Relaxed structures from a DFT study of Ni(C2H5)Cl adsorbed on Al/Ni-terminated NiAl(110)

They can include metastable forms and reference structures, such as a clean host or a free molecule. Learned potentials proposed many of the starting structures, and made any amorphous part.

A slab (Al32C2ClH5Ni33), relaxed in rev-vdW-DF2 with the first 32 atoms held:
73
Lattice="9.9787 0 0 -3.3262 9.408 0 0 0 25" pbc="T T F"
Ni 0 0 6
Al 2.495 0 6
Ni 4.989 0 6
Al 7.484 0 6
Al -0.832 2.352 6
Ni 1.663 2.352 6
Al 4.158 2.352 6
Ni 6.652 2.352 6
Ni -1.663 4.704 6
Al 0.832 4.704 6
Ni 3.326 4.704 6
Al 5.821 4.704 6
Al -2.495 7.056 6
Ni 0 7.056 6
Al 2.495 7.056 6
Ni 4.989 7.056 6
Al 0.832 1.176 8.037
Ni 3.326 1.176 8.037
Al 5.821 1.176 8.037
Ni 8.316 1.176 8.037
Ni 0 3.528 8.037
Al 2.495 3.528 8.037
Ni 4.989 3.528 8.037
Al 7.484 3.528 8.037
Al -0.832 5.88 8.037
Ni 1.663 5.88 8.037
Al 4.158 5.88 8.037
Ni 6.653 5.88 8.037
Ni -1.663 8.232 8.037
Al 0.832 8.232 8.037
Ni 3.326 8.232 8.037
Al 5.821 8.232 8.037
Ni 0.014 0.017 10.03
Al 2.517 0.009 10.031
Al 4.156 2.328 10.03
Ni 6.652 2.341 10.008
Al -0.83 2.367 10.035
Ni 1.664 2.352 10.024
Al 0.818 4.698 10.035
Ni 3.314 4.684 10.028
Ni 5.006 7.045 10.026
Ni 0.009 7.06 10.008
Al 5.83 4.714 10.095
Ni 8.296 4.718 10.075
Al 7.477 7.045 10.097
Al 2.52 7.065 10.107
Ni 1.7 9.382 10.072
Al 4.158 9.38 10.108
Ni 4.944 3.447 11.948
Ni -1.604 8.301 11.948
Ni 3.346 1.163 11.979
Ni 8.358 1.246 11.963
Ni -0.012 3.538 11.98
Ni 1.612 5.818 11.964
Al 5.847 1.184 12.129
Al 7.468 3.504 12.137
Al 4.096 5.797 12.078
Al -0.814 5.904 12.135
Ni 6.666 5.871 12.138
Al 0.832 8.207 12.134
Al 5.874 8.322 12.089
Al 0.855 1.206 12.188
Al 2.475 3.497 12.188
Ni 3.357 8.199 12.227
Ni 4.978 7.057 13.811
H 2.84 8.772 14.238
Cl 6.665 5.873 14.511
C 3.55 8.033 14.664
H 2.014 6.504 14.893
H 4.266 8.643 15.254
C 2.803 6.99 15.489
H 3.462 6.193 15.872
H 2.329 7.463 16.367

A slab (Al32C2ClH5Ni33), relaxed in rev-vdW-DF2 with the first 32 atoms held:
73
Lattice="9.9787 0 0 -3.3262 9.408 0 0 0 25" pbc="T T F"
Ni 0 0 6
Al 2.495 0 6
Ni 4.989 0 6
Al 7.484 0 6
Al -0.832 2.352 6
Ni 1.663 2.352 6
Al 4.158 2.352 6
Ni 6.652 2.352 6
Ni -1.663 4.704 6
Al 0.832 4.704 6
Ni 3.326 4.704 6
Al 5.821 4.704 6
Al -2.495 7.056 6
Ni 0 7.056 6
Al 2.495 7.056 6
Ni 4.989 7.056 6
Al 0.832 1.176 8.037
Ni 3.326 1.176 8.037
Al 5.821 1.176 8.037
Ni 8.316 1.176 8.037
Ni 0 3.528 8.037
Al 2.495 3.528 8.037
Ni 4.989 3.528 8.037
Al 7.484 3.528 8.037
Al -0.832 5.88 8.037
Ni 1.663 5.88 8.037
Al 4.158 5.88 8.037
Ni 6.653 5.88 8.037
Ni -1.663 8.232 8.037
Al 0.832 8.232 8.037
Ni 3.326 8.232 8.037
Al 5.821 8.232 8.037
Al 9.143 2.353 10.03
Ni -1.657 4.712 10.013
Al 0.833 4.704 10.049
Al 5.828 4.72 10.042
Ni -0.003 7.048 10.014
Al 2.492 7.061 10.032
Ni 4.987 7.068 10.013
Al 7.481 7.058 10.044
Al -0.845 9.398 10.045
Ni 6.64 9.403 10.012
Ni 4.983 0.02 10.078
Al 7.476 0.005 10.052
Ni 6.633 2.349 10.079
Ni 1.673 2.368 10.075
Al 4.152 2.355 10.105
Ni 3.318 4.691 10.066
Ni -0.003 3.516 11.946
Ni 1.673 5.886 11.946
Ni 3.256 1.077 11.996
Ni 8.315 1.198 11.95
Ni 5.067 3.626 11.987
Ni 6.667 5.914 11.977
Ni -1.693 8.203 11.976
Ni 3.304 8.226 11.952
Al 0.794 1.147 12.132
Al 7.514 3.563 12.145
Al 4.168 5.918 12.136
Al 0.808 8.196 12.147
Al -0.823 5.874 12.162
Al 5.8 8.244 12.165
Al 5.812 1.183 12.25
Al 2.508 3.525 12.275
Ni 3.945 2.502 13.896
H 1.417 3.67 14.281
Cl 5.685 1.36 14.586
C 2.428 3.406 14.654
H 2.974 5.498 14.927
H 2.271 2.468 15.236
C 3.005 4.549 15.485
H 4.05 4.373 15.788
H 2.416 4.682 16.409

A slab (Al32C2ClH5Ni33), relaxed in rev-vdW-DF2 with the first 32 atoms held:
73
Lattice="9.9787 0 0 -3.3262 9.408 0 0 0 25" pbc="T T F"
Ni 0 0 6
Al 2.495 0 6
Ni 4.989 0 6
Al 7.484 0 6
Al -0.832 2.352 6
Ni 1.663 2.352 6
Al 4.158 2.352 6
Ni 6.652 2.352 6
Ni -1.663 4.704 6
Al 0.832 4.704 6
Ni 3.326 4.704 6
Al 5.821 4.704 6
Al -2.495 7.056 6
Ni 0 7.056 6
Al 2.495 7.056 6
Ni 4.989 7.056 6
Al 0.832 1.176 8.037
Ni 3.326 1.176 8.037
Al 5.821 1.176 8.037
Ni 8.316 1.176 8.037
Ni 0 3.528 8.037
Al 2.495 3.528 8.037
Ni 4.989 3.528 8.037
Al 7.484 3.528 8.037
Al -0.832 5.88 8.037
Ni 1.663 5.88 8.037
Al 4.158 5.88 8.037
Ni 6.653 5.88 8.037
Ni -1.663 8.232 8.037
Al 0.832 8.232 8.037
Ni 3.326 8.232 8.037
Al 5.821 8.232 8.037
Al 2.496 0.005 10.045
Ni 4.989 0.029 10.01
Ni 6.621 2.345 10.015
Al 9.131 2.333 10.032
Al 4.135 2.369 10.039
Al 5.82 4.703 10.045
Al -2.472 7.043 10.037
Ni 5.018 7.064 10.011
Al 4.156 9.405 10.015
Ni 6.657 9.378 10.013
Ni 1.641 2.377 10.09
Ni -1.634 4.693 10.093
Ni 3.292 4.72 10.081
Ni 0.026 7.035 10.077
Al 2.502 7.065 10.075
Al 0.832 4.708 10.174
Ni 8.269 1.11 11.937
Ni 3.31 1.238 11.978
Ni 4.928 3.535 11.976
Ni 6.707 5.881 11.97
Ni -1.636 8.185 11.972
Ni 3.379 8.309 11.962
Al 0.848 1.064 12.121
Ni -0.16 3.284 12.084
Al 7.373 3.506 12.125
Al 4.261 5.918 12.108
Al 0.832 8.342 12.098
Al 5.797 1.201 12.186
Al 2.432 3.587 12.194
Al -0.771 5.862 12.188
Ni 1.864 6.135 12.241
Al 5.853 8.217 12.179
Ni 0.762 4.726 13.757
C 1.842 6.273 14.392
Cl -0.434 3.057 14.451
H 1.634 7.353 14.45
H 3.974 6.579 14.762
H 3.447 4.903 15.033
H 0.969 5.878 15.047
C 3.143 5.957 15.133
H 3.037 6.17 16.211

A slab (Al32C2ClH5Ni33), relaxed in rev-vdW-DF2 with the first 32 atoms held:
73
Lattice="9.9787 0 0 -3.3262 9.408 0 0 0 25" pbc="T T F"
Ni 0 0 6
Al 2.495 0 6
Ni 4.989 0 6
Al 7.484 0 6
Al -0.832 2.352 6
Ni 1.663 2.352 6
Al 4.158 2.352 6
Ni 6.652 2.352 6
Ni -1.663 4.704 6
Al 0.832 4.704 6
Ni 3.326 4.704 6
Al 5.821 4.704 6
Al -2.495 7.056 6
Ni 0 7.056 6
Al 2.495 7.056 6
Ni 4.989 7.056 6
Al 0.832 1.176 8.037
Ni 3.326 1.176 8.037
Al 5.821 1.176 8.037
Ni 8.316 1.176 8.037
Ni 0 3.528 8.037
Al 2.495 3.528 8.037
Ni 4.989 3.528 8.037
Al 7.484 3.528 8.037
Al -0.832 5.88 8.037
Ni 1.663 5.88 8.037
Al 4.158 5.88 8.037
Ni 6.653 5.88 8.037
Ni -1.663 8.232 8.037
Al 0.832 8.232 8.037
Ni 3.326 8.232 8.037
Al 5.821 8.232 8.037
Al 2.507 0.012 10.042
Ni 5.001 0.002 10.013
Al -0.83 2.349 10.031
Al 4.16 2.35 10.044
Ni 6.652 2.339 10.012
Ni 1.667 2.361 10.013
Al 0.83 4.705 10.049
Ni 3.319 4.699 10.014
Al 5.816 4.689 10.045
Al 2.499 7.055 10.032
Ni -1.652 4.72 10.075
Ni -0.011 7.044 10.066
Al -2.49 7.052 10.105
Ni 5.01 7.057 10.078
Al 4.165 9.402 10.052
Ni 6.656 9.389 10.079
Ni -0.011 3.523 11.947
Ni 1.664 5.891 11.946
Ni 3.353 1.202 11.977
Ni 8.336 1.184 11.95
Ni 4.971 3.491 11.976
Ni 6.581 5.781 11.996
Ni 3.327 8.21 11.952
Ni -1.597 8.339 11.987
Al 0.854 1.217 12.145
Al 7.468 3.484 12.133
Al 4.13 5.846 12.147
Al 0.863 8.255 12.137
Al 5.838 1.161 12.165
Al 2.485 3.535 12.162
Al 5.829 8.227 12.25
Al -0.841 5.893 12.277
Ni -2.288 6.908 13.895
H -0.326 4.932 14.283
Cl 6.032 8.165 14.586
C -0.927 5.785 14.657
H 0.841 7.026 14.944
H -1.755 5.31 15.232
C -0.062 6.721 15.496
H -0.593 7.638 15.801
H 0.263 6.213 16.42

A slab (Al32C2ClH5Ni33), relaxed in rev-vdW-DF2 with the first 32 atoms held:
73
Lattice="9.9787 0 0 -3.3262 9.408 0 0 0 25" pbc="T T F"
Ni 0 0 6
Al 2.495 0 6
Ni 4.989 0 6
Al 7.484 0 6
Al -0.832 2.352 6
Ni 1.663 2.352 6
Al 4.158 2.352 6
Ni 6.652 2.352 6
Ni -1.663 4.704 6
Al 0.832 4.704 6
Ni 3.326 4.704 6
Al 5.821 4.704 6
Al -2.495 7.056 6
Ni 0 7.056 6
Al 2.495 7.056 6
Ni 4.989 7.056 6
Al 0.832 1.176 8.037
Ni 3.326 1.176 8.037
Al 5.821 1.176 8.037
Ni 8.316 1.176 8.037
Ni 0 3.528 8.037
Al 2.495 3.528 8.037
Ni 4.989 3.528 8.037
Al 7.484 3.528 8.037
Al -0.832 5.88 8.037
Ni 1.663 5.88 8.037
Al 4.158 5.88 8.037
Ni 6.653 5.88 8.037
Ni -1.663 8.232 8.037
Al 0.832 8.232 8.037
Ni 3.326 8.232 8.037
Al 5.821 8.232 8.037
Ni 9.963 0.012 10.027
Ni 1.675 2.371 10.03
Al 4.171 2.359 10.035
Ni -1.662 4.714 10.009
Al 0.833 4.728 10.031
Ni 3.326 4.705 10.024
Al 5.82 4.689 10.035
Al 2.472 7.046 10.03
Ni 4.975 7.038 10.028
Ni 1.653 9.404 10.008
Al 7.49 0.011 10.095
Ni 6.673 2.338 10.076
Al 9.139 2.342 10.097
Al -2.495 7.083 10.107
Ni -0.037 7.082 10.072
Al -0.858 9.399 10.108
Ni 0.045 3.607 11.948
Ni 3.265 8.162 11.948
Ni 3.379 1.24 11.963
Ni 5.002 3.52 11.98
Ni 6.611 5.811 11.965
Ni 1.644 5.894 11.979
Al 5.803 1.153 12.137
Ni 8.302 1.186 12.137
Al 0.899 1.256 12.089
Al 7.5 3.553 12.135
Al -0.856 5.872 12.134
Al 5.763 8.146 12.079
Al 0.83 8.259 12.129
Al 2.515 3.56 12.188
Al 4.135 5.851 12.188
Ni -1.705 8.251 12.226
Ni -3.322 9.398 13.811
H -0.99 7.962 14.24
Cl 8.303 1.186 14.51
C -1.924 8.383 14.666
H 7.136 6.421 14.903
H -1.59 9.264 15.254
C 7.325 7.33 15.494
H 6.352 7.681 15.876
H -2.047 7.048 16.374
